Relaxed structures: P-4m2 Si3Ge(112) [diamond structure (110)] on Amm2 La4O4Se3(110)

3 cells of Si3Ge(112) on 1 of La4O4Se3(110), with [20-1] along [1-10]; the film is strained by −0.3% and −1.9% in the plane and +0.8% along its normal. The learned potential PET-MAD placed the film on the substrate, for up to three pairs of terminations. DFT then relaxed up to 6 Å on each side of the interface, with the rest of the substrate held and the rest of the film rigid, and the same atoms of each slab alone.

The strained slab of P-4m2 Si3Ge(112) [diamond structure (110)] alone (Ge36H12Si108), relaxed in r2SCAN+rVV10:
156
Lattice="9.4647 0 0 0 13.1573 0 0 0 38.4" pbc="T T F"
Ge 3.204 1.987 7.691
Ge 6.361 6.368 7.684
Ge 0.054 10.745 7.686
Si 0.085 4.323 7.929
Si 3.233 8.692 7.9
Si 6.392 13.082 7.933
Si 5.461 8.401 8.548
Si 5.433 1.925 8.602
Si 2.314 4.021 8.562
Si 8.588 6.319 8.601
Si 2.289 10.695 8.584
Si 8.621 12.776 8.562
Si 8.756 3.391 9.947
Si 2.452 7.791 9.941
Ge 0.144 1.167 10.039
Si 2.53 1.274 9.984
Ge 3.301 5.566 10.041
Si 5.688 5.668 9.982
Ge 6.445 9.934 10.04
Si 8.829 10.056 9.982
Si 5.598 12.159 9.954
Si 6.421 3.436 10.057
Si 0.115 7.827 10.055
Si 3.264 12.198 10.056
Ge 6.422 0.056 11.96
Si 8.806 0.086 12.024
Si 3.279 2.277 11.981
Si 5.624 2.303 11.981
Ge 0.113 4.442 11.958
Si 2.497 4.472 12.02
Si 6.434 6.666 11.982
Si 8.781 6.691 11.978
Ge 3.265 8.828 11.96
Si 5.649 8.858 12.026
Si 0.12 11.05 11.981
Si 2.467 11.074 11.983
Si 0.123 1.173 13.941
Si 2.468 1.228 13.933
Si 3.278 5.559 13.941
Si 5.623 5.614 13.933
Si 6.433 9.945 13.941
Si 8.778 10 13.933
Ge 6.436 3.388 13.951
Si 8.819 3.367 13.959
Ge 0.126 7.774 13.951
Si 2.509 7.753 13.959
Si 5.664 12.139 13.959
Ge 3.281 12.16 13.951
Si 6.44 0.072 15.895
Si 8.785 0.127 15.886
Ge 3.288 2.287 15.904
Si 5.672 2.266 15.912
Si 0.131 4.457 15.895
Si 2.475 4.513 15.886
Ge 6.443 6.672 15.904
Si 8.826 6.652 15.912
Si 3.285 8.843 15.895
Si 5.63 8.898 15.886
Si 2.517 11.037 15.912
Ge 0.134 11.058 15.904
Si 6.448 3.356 17.848
Si 8.792 3.411 17.84
Si 0.138 7.742 17.848
Si 2.483 7.797 17.84
Si 3.293 12.127 17.848
Si 5.638 12.183 17.84
Ge 0.141 1.185 17.858
Si 2.524 1.164 17.866
Ge 3.296 5.571 17.858
Si 5.679 5.55 17.866
Si 8.834 9.936 17.866
Ge 6.451 9.957 17.858
Ge 6.458 0.083 19.811
Si 8.841 0.063 19.819
Si 3.3 2.254 19.802
Si 5.645 2.309 19.793
Si 2.531 4.449 19.819
Ge 0.148 4.469 19.811
Si 6.455 6.64 19.802
Si 8.8 6.695 19.793
Si 5.686 8.834 19.819
Ge 3.303 8.855 19.811
Si 0.145 11.026 19.802
Si 2.49 11.081 19.793
Si 2.497 1.208 21.747
Si 5.652 5.594 21.747
Si 8.807 9.979 21.747
Si 0.153 1.153 21.755
Si 8.848 3.347 21.773
Ge 6.465 3.368 21.765
Si 3.308 5.539 21.755
Si 2.539 7.733 21.773
Ge 0.156 7.753 21.765
Si 6.463 9.924 21.755
Ge 3.311 12.139 21.765
Si 5.694 12.118 21.773
Si 6.47 0.051 23.709
Si 8.815 0.106 23.7
Si 5.701 2.245 23.726
Ge 3.318 2.266 23.718
Si 0.16 4.437 23.709
Si 2.505 4.492 23.7
Si 8.856 6.631 23.726
Ge 6.473 6.652 23.718
Si 3.315 8.823 23.709
Si 5.66 8.878 23.7
Ge 0.163 11.038 23.718
Si 2.546 11.017 23.726
Si 8.812 3.388 25.641
Si 2.502 7.774 25.641
Si 5.657 12.16 25.641
Ge 0.158 1.167 25.669
Si 2.541 1.152 25.677
Si 6.468 3.343 25.653
Si 5.696 5.538 25.677
Ge 3.313 5.553 25.669
Si 0.159 7.728 25.653
Ge 6.468 9.939 25.669
Si 8.851 9.924 25.677
Si 3.313 12.114 25.653
Ge 6.458 0.062 27.62
Si 8.843 0.056 27.627
Si 3.316 2.251 27.595
Si 5.661 2.294 27.592
Ge 0.149 4.448 27.62
Si 2.533 4.442 27.627
Si 6.471 6.636 27.595
Si 8.816 6.68 27.592
Ge 3.304 8.834 27.62
Si 5.688 8.828 27.627
Si 0.161 11.022 27.595
Si 2.506 11.065 27.592
Si 0.178 1.149 29.535
Si 2.513 1.203 29.53
Si 3.333 5.534 29.535
Si 5.668 5.589 29.53
Si 6.488 9.92 29.535
Si 8.823 9.975 29.53
Si 8.829 3.325 29.565
Ge 6.465 3.369 29.55
Si 2.519 7.711 29.565
Ge 0.156 7.754 29.55
Ge 3.311 12.14 29.55
Si 5.674 12.097 29.565
H 9.177 0.408 30.745
H 3.011 1.941 30.73
H 2.867 4.794 30.745
H 6.166 6.327 30.73
H 6.022 9.179 30.745
H 9.321 10.713 30.73
H 5.921 2.611 30.773
H 9.341 4.066 30.756
H 9.076 6.997 30.773
H 3.031 8.452 30.756
H 2.766 11.383 30.773
H 6.186 12.838 30.756
